Relaxed structures: Fm-3m BaF2(110) on R-3m RbLaS2(10-14)

3 cells of BaF2(110) on 2 of RbLaS2(10-14), with [1-10] along [1-210]; the film is strained by −1.3% and −1.7% in the plane and +1.4% along its normal. The learned potential PET-MAD placed the film on the substrate, for up to three pairs of terminations. DFT then relaxed up to 6 Å on each side of the interface, with the rest of the substrate held and the rest of the film rigid, and the same atoms of each slab alone.

The interface (27 Ba, 54 F, 12 La, 12 Rb and 24 S atoms), relaxed in r2SCAN+rVV10:
129
Lattice="4.2953 0 0 0 18.1614 0 0 0 50.4" pbc="T T F"
S 0.002 1.538 7.092
Rb 2.152 7.984 7.109
S 0.002 10.619 7.092
Rb 2.152 17.065 7.109
La 2.146 3.347 7.391
S 0.001 5.352 7.439
La 2.146 12.428 7.391
S 0.001 14.433 7.439
S 2.147 3.536 10.18
S 2.147 12.617 10.18
Rb 0.001 0.945 10.341
La 4.293 5.535 10.308
Rb 0.001 10.025 10.341
La 4.293 14.615 10.308
S 2.145 7.466 10.512
S 2.145 16.547 10.512
S 0 5.57 13.231
S 0 14.65 13.231
Rb 2.148 2.986 13.436
La 2.148 7.526 13.436
Rb 2.148 12.066 13.436
La 2.148 16.607 13.436
S 0 0.402 13.64
S 0 9.482 13.64
S 2.148 7.601 16.347
S 2.148 16.682 16.347
La 0 0.477 16.552
Rb 0 5.017 16.552
La 0 9.558 16.552
Rb 0 14.098 16.552
S 2.148 2.433 16.756
S 2.148 11.514 16.756
S 4.292 0.527 19.438
S 4.292 9.649 19.501
La 2.143 2.487 19.635
Rb 2.144 7.053 19.641
Rb 2.144 16.118 19.634
La 2.145 11.588 19.712
S 4.291 4.419 19.823
S 4.291 13.56 19.913
S 2.141 2.515 22.555
S 2.141 11.792 22.634
Rb 4.289 0.08 22.655
La 4.288 4.447 22.701
S 2.14 6.373 22.796
La 4.288 13.851 22.807
S 2.14 15.719 22.97
Rb 4.29 9.006 23.124
F 4.287 4.422 25.196
F 4.286 13.298 25.226
F 4.283 1.088 25.604
F 4.285 10.327 25.72
Ba 2.138 11.76 25.723
Ba 2.136 17.75 25.669
Ba 2.138 5.933 25.805
F 4.286 7.354 25.802
F 4.283 16.383 25.826
Ba 4.282 2.678 27.67
F 2.134 1.175 27.811
F 2.134 4.233 27.781
F 2.135 13.302 27.809
Ba 4.282 14.844 27.812
Ba 4.282 8.83 27.919
F 2.135 10.346 27.921
F 2.135 16.348 27.896
F 2.135 7.317 27.993
F 4.281 1.264 29.997
F 4.281 4.184 29.994
F 4.281 16.324 30.046
Ba 2.132 5.717 30.077
F 4.281 7.263 30.098
F 4.281 10.32 30.113
Ba 2.133 11.838 30.095
F 4.281 13.358 30.052
Ba 2.133 17.881 30.05
F 2.134 1.201 32.274
Ba 4.28 2.731 32.274
F 2.131 4.261 32.273
F 2.134 7.254 32.274
Ba 4.28 8.785 32.274
F 2.131 10.315 32.273
F 2.134 13.308 32.274
Ba 4.28 14.839 32.274
F 2.131 16.369 32.273
F 4.279 1.234 34.479
F 4.281 4.228 34.48
Ba 2.132 5.758 34.48
F 4.279 7.288 34.479
F 4.281 10.281 34.48
Ba 2.132 11.812 34.48
F 4.279 13.342 34.479
F 4.281 16.335 34.48
Ba 2.132 17.866 34.48
F 2.134 1.201 36.686
Ba 4.28 2.731 36.686
F 2.131 4.261 36.686
F 2.134 7.254 36.686
Ba 4.28 8.785 36.686
F 2.131 10.315 36.686
F 2.134 13.308 36.686
Ba 4.28 14.839 36.686
F 2.131 16.369 36.686
F 4.28 1.242 38.912
F 4.28 4.22 38.912
Ba 2.131 5.758 38.883
F 4.28 7.295 38.912
F 4.28 10.274 38.912
Ba 2.131 11.811 38.883
F 4.28 13.349 38.912
F 4.28 16.328 38.912
Ba 2.131 17.865 38.883
F 2.132 1.188 41.104
F 2.13 4.275 41.105
F 2.132 7.241 41.104
F 2.13 10.329 41.105
F 2.132 13.295 41.104
F 2.13 16.383 41.105
Ba 4.277 2.731 41.174
Ba 4.277 8.785 41.174
Ba 4.277 14.839 41.174
Ba 2.131 5.757 43.198
Ba 2.131 11.811 43.198
Ba 2.131 17.864 43.198
F 4.28 1.132 43.273
F 4.281 4.325 43.283
F 4.28 7.186 43.273
F 4.281 10.379 43.283
F 4.28 13.24 43.273
F 4.281 16.433 43.283

The strained slab of Fm-3m BaF2(110) alone (27 Ba and 54 F atoms), relaxed in r2SCAN+rVV10:
81
Lattice="4.2953 0 0 0 18.1614 0 0 0 30.72" pbc="T T F"
F 4.275 1.149 6.574
F 4.274 4.317 6.57
Ba 2.126 5.76 6.635
F 4.275 7.203 6.573
F 4.274 10.37 6.57
Ba 2.125 11.813 6.636
F 4.274 13.256 6.573
F 4.275 16.425 6.57
Ba 2.128 17.869 6.636
F 2.127 1.188 8.737
Ba 4.274 2.735 8.673
F 2.127 4.282 8.736
F 2.127 7.241 8.737
Ba 4.274 8.787 8.673
F 2.126 10.335 8.736
F 2.127 13.295 8.736
Ba 4.274 14.841 8.672
F 2.127 16.389 8.736
F 4.275 1.245 10.934
F 4.274 4.223 10.933
F 4.275 7.299 10.934
F 4.274 10.277 10.932
F 4.274 13.353 10.933
F 4.275 16.33 10.933
Ba 2.127 5.761 10.96
Ba 2.126 11.815 10.959
Ba 2.127 17.869 10.96
F 2.128 1.204 13.155
Ba 4.275 2.734 13.155
F 2.126 4.265 13.154
F 2.128 7.258 13.155
Ba 4.275 8.788 13.155
F 2.126 10.319 13.154
F 2.128 13.312 13.155
Ba 4.275 14.842 13.155
F 2.126 16.372 13.154
F 4.274 1.238 15.36
F 4.276 4.231 15.361
Ba 2.127 5.761 15.361
F 4.274 7.292 15.36
F 4.276 10.285 15.361
Ba 2.127 11.815 15.361
F 4.274 13.345 15.36
F 4.276 16.338 15.361
Ba 2.127 17.869 15.361
F 2.128 1.204 17.567
Ba 4.275 2.734 17.567
F 2.126 4.265 17.567
F 2.128 7.258 17.567
Ba 4.275 8.788 17.567
F 2.126 10.319 17.567
F 2.128 13.312 17.567
Ba 4.275 14.842 17.567
F 2.126 16.372 17.567
F 4.274 1.245 19.793
F 4.275 4.223 19.793
Ba 2.126 5.761 19.764
F 4.274 7.299 19.793
F 4.275 10.277 19.793
Ba 2.126 11.815 19.764
F 4.274 13.352 19.793
F 4.275 16.331 19.793
Ba 2.126 17.869 19.764
F 2.127 1.191 21.985
F 2.125 4.279 21.986
F 2.127 7.245 21.985
F 2.125 10.332 21.986
F 2.127 13.299 21.985
F 2.125 16.386 21.986
Ba 4.272 2.735 22.055
Ba 4.272 8.789 22.055
Ba 4.272 14.842 22.055
Ba 2.126 5.76 24.079
Ba 2.126 11.814 24.079
Ba 2.126 17.868 24.079
F 4.274 1.135 24.154
F 4.276 4.328 24.164
F 4.274 7.189 24.154
F 4.276 10.382 24.164
F 4.274 13.243 24.154
F 4.276 16.436 24.164
